Relaxed surfaces of PdZn (P4/mmm)

Miller indices refer to the conventional cell with roughly a = 2.9 Å, c = 3.3 Å. A slab's termination, or an adsorbate's site, needn't be the most stable one. Unless it was free, the lattice is the bulk crystal's, which may come from another functional.

A (110) slab (5 Pd and 5 Zn atoms), relaxed in RPBE:
10
Lattice="3.4457 0 0 0 4.1566 0 0 0 22.5932" pbc="T T F"
Zn 1.723 2.078 7.099
Pd 0 0 7.22
Zn 1.723 0 9.229
Pd 0 2.078 9.222
Pd 0 0 11.297
Zn 1.723 2.078 11.297
Zn 1.723 0 13.364
Pd 0 2.078 13.371
Pd 0 0 15.373
Zn 1.723 2.078 15.494

A (110) slab with C added as an adsorbate (1 C, 20 Pd and 20 Zn atoms), relaxed in RPBE with the first 24 atoms held:
41
Lattice="6.8914 4.1566 0 -6.8914 4.1566 0 0 0 22.5932" pbc="T T F"
Zn -1.723 2.078 5.849
Zn 1.723 2.078 5.849
Zn -1.723 6.235 5.849
Zn 1.723 6.235 5.849
Pd 0 0 5.97
Pd -3.446 4.157 5.97
Pd 0 4.157 5.97
Pd 3.446 4.157 5.97
Pd -3.446 2.078 7.972
Pd 0 2.078 7.972
Pd 3.446 2.078 7.972
Zn -5.169 4.157 7.979
Zn -1.723 4.157 7.979
Zn 1.723 4.157 7.979
Zn 5.169 4.157 7.979
Pd 0 6.235 7.972
Pd 0 0 10.047
Zn -1.723 2.078 10.047
Zn 1.723 2.078 10.047
Pd -3.446 4.157 10.047
Pd 0 4.157 10.047
Pd 3.446 4.157 10.047
Zn -1.723 6.235 10.047
Zn 1.723 6.235 10.047
Pd 0 2.078 12.141
Zn -5.17 4.162 12.122
Zn -1.722 4.151 12.122
Zn 1.722 4.151 12.122
Zn 5.17 4.162 12.122
Pd -3.438 6.235 12.116
Pd 3.438 6.235 12.116
Pd 0 6.235 12.16
Pd -3.446 4.156 14.117
Pd 3.446 4.157 14.117
Pd 0.001 0.031 14.157
Pd 0 4.125 14.157
Zn -1.732 6.235 14.246
Zn 1.732 6.235 14.246
C 0 2.078 14.441
Zn -1.998 2.078 14.512
Zn 1.998 2.078 14.512

A (110) slab with C added as an adsorbate (1 C, 20 Pd and 20 Zn atoms), relaxed in RPBE with the first 24 atoms held:
41
Lattice="6.8914 4.1566 0 -6.8914 4.1566 0 0 0 22.5932" pbc="T T F"
Zn -1.723 2.078 5.849
Zn 1.723 2.078 5.849
Zn -1.723 6.235 5.849
Zn 1.723 6.235 5.849
Pd 0 0 5.97
Pd -3.446 4.157 5.97
Pd 0 4.157 5.97
Pd 3.446 4.157 5.97
Pd -3.446 2.078 7.972
Pd 0 2.078 7.972
Pd 3.446 2.078 7.972
Zn -5.169 4.157 7.979
Zn -1.723 4.157 7.979
Zn 1.723 4.157 7.979
Zn 5.169 4.157 7.979
Pd 0 6.235 7.972
Pd 0 0 10.047
Zn -1.723 2.078 10.047
Zn 1.723 2.078 10.047
Pd -3.446 4.157 10.047
Pd 0 4.157 10.047
Pd 3.446 4.157 10.047
Zn -1.723 6.235 10.047
Zn 1.723 6.235 10.047
Pd 0.004 2.043 12.124
Pd 3.442 2.113 12.124
Zn -5.11 4.157 12.092
Zn -1.723 4.157 12.148
Zn 1.664 4.157 12.092
Zn 5.169 4.157 12.14
Pd 3.442 6.2 12.124
Pd 0.004 6.27 12.124
Pd -3.433 4.157 14.14
Pd -0.013 4.157 14.14
Pd -6.703 4.157 14.19
Pd 3.258 4.157 14.19
Zn -1.723 2.112 14.348
Zn 1.723 2.078 14.298
Zn -1.723 6.201 14.348
Zn 1.723 6.235 14.298
C 5.169 4.157 14.686

A (110) slab (20 Pd and 20 Zn atoms), relaxed in RPBE with the first 24 atoms held:
40
Lattice="6.8914 4.1566 0 -6.8914 4.1566 0 0 0 22.5932" pbc="T T F"
Zn -1.723 2.078 5.849
Zn 1.723 2.078 5.849
Zn -1.723 6.235 5.849
Zn 1.723 6.235 5.849
Pd 0 0 5.97
Pd -3.446 4.157 5.97
Pd 0 4.157 5.97
Pd 3.446 4.157 5.97
Pd -3.446 2.078 7.972
Pd 0 2.078 7.972
Pd 3.446 2.078 7.972
Zn -5.169 4.157 7.979
Zn -1.723 4.157 7.979
Zn 1.723 4.157 7.979
Zn 5.169 4.157 7.979
Pd 0 6.235 7.972
Pd 0 0 10.047
Zn -1.723 2.078 10.047
Zn 1.723 2.078 10.047
Pd -3.446 4.157 10.047
Pd 0 4.157 10.047
Pd 3.446 4.157 10.047
Zn -1.723 6.235 10.047
Zn 1.723 6.235 10.047
Pd -3.445 2.078 12.122
Pd 0 2.078 12.122
Pd 3.445 2.078 12.122
Zn -5.168 4.156 12.111
Zn -1.723 4.156 12.111
Zn 1.723 4.156 12.111
Zn 5.169 4.157 12.111
Pd 0 6.235 12.121
Pd 0.001 0 14.119
Pd -3.446 4.156 14.119
Pd 0 4.156 14.119
Pd 3.446 4.157 14.119
Zn -1.723 2.078 14.237
Zn 1.723 2.078 14.238
Zn -1.723 6.235 14.236
Zn 1.723 6.235 14.236

A (110) slab with CH3 added as an adsorbate (1 C, 3 H, 20 Pd and 20 Zn atoms), relaxed in RPBE with the first 24 atoms held:
44
Lattice="6.8914 4.1566 0 -6.8914 4.1566 0 0 0 22.5932" pbc="T T F"
Zn -1.723 2.078 5.849
Zn 1.723 2.078 5.849
Zn -1.723 6.235 5.849
Zn 1.723 6.235 5.849
Pd 0 0 5.97
Pd -3.446 4.157 5.97
Pd 0 4.157 5.97
Pd 3.446 4.157 5.97
Pd -3.446 2.078 7.972
Pd 0 2.078 7.972
Pd 3.446 2.078 7.972
Zn -5.169 4.157 7.979
Zn -1.723 4.157 7.979
Zn 1.723 4.157 7.979
Zn 5.169 4.157 7.979
Pd 0 6.235 7.972
Pd 0 0 10.047
Zn -1.723 2.078 10.047
Zn 1.723 2.078 10.047
Pd -3.446 4.157 10.047
Pd 0 4.157 10.047
Pd 3.446 4.157 10.047
Zn -1.723 6.235 10.047
Zn 1.723 6.235 10.047
Pd -3.445 2.08 12.131
Pd 0 2.114 12.108
Pd 3.445 2.08 12.13
Zn -5.18 4.158 12.106
Zn 1.716 4.158 12.15
Zn 5.18 4.157 12.105
Pd 0 6.198 12.108
Zn -1.715 4.158 12.15
Pd -0.002 0.001 14.093
Pd -3.496 4.161 14.119
Pd 3.496 4.161 14.119
Zn -1.705 2.1 14.241
Zn 1.704 2.098 14.243
Zn -1.704 6.223 14.238
Zn 1.703 6.225 14.24
Pd 0.004 4.16 14.333
C 0.011 4.119 16.496
H -0.081 3.086 16.851
H 0.952 4.548 16.861
H -0.832 4.711 16.871

A (110) slab with CH3 added as an adsorbate (1 C, 3 H, 20 Pd and 20 Zn atoms), relaxed in RPBE with the first 24 atoms held:
44
Lattice="6.8914 4.1566 0 -6.8914 4.1566 0 0 0 22.5932" pbc="T T F"
Zn -1.723 2.078 5.849
Zn 1.723 2.078 5.849
Zn -1.723 6.235 5.849
Zn 1.723 6.235 5.849
Pd 0 0 5.97
Pd -3.446 4.157 5.97
Pd 0 4.157 5.97
Pd 3.446 4.157 5.97
Pd -3.446 2.078 7.972
Pd 0 2.078 7.972
Pd 3.446 2.078 7.972
Zn -5.169 4.157 7.979
Zn -1.723 4.157 7.979
Zn 1.723 4.157 7.979
Zn 5.169 4.157 7.979
Pd 0 6.235 7.972
Pd 0 0 10.047
Zn -1.723 2.078 10.047
Zn 1.723 2.078 10.047
Pd -3.446 4.157 10.047
Pd 0 4.157 10.047
Pd 3.446 4.157 10.047
Zn -1.723 6.235 10.047
Zn 1.723 6.235 10.047
Pd 0.017 2.078 12.097
Pd 3.43 2.078 12.095
Zn -1.723 4.154 12.077
Zn 5.169 4.158 12.077
Zn -5.169 4.139 12.154
Zn 1.722 4.171 12.154
Pd 0.066 6.233 12.176
Pd 3.371 6.233 12.182
Pd -0.077 0.069 14.107
Pd -0.078 4.081 14.108
Pd 3.526 4.083 14.105
Pd -3.367 4.223 14.105
Zn -1.774 2.076 14.223
Zn 1.725 2.074 14.186
Zn -1.674 6.233 14.222
Zn 1.731 6.227 14.493
C 1.618 6.183 16.529
H 1.026 5.317 16.861
H 1.123 7.098 16.887
H 2.621 6.123 16.97
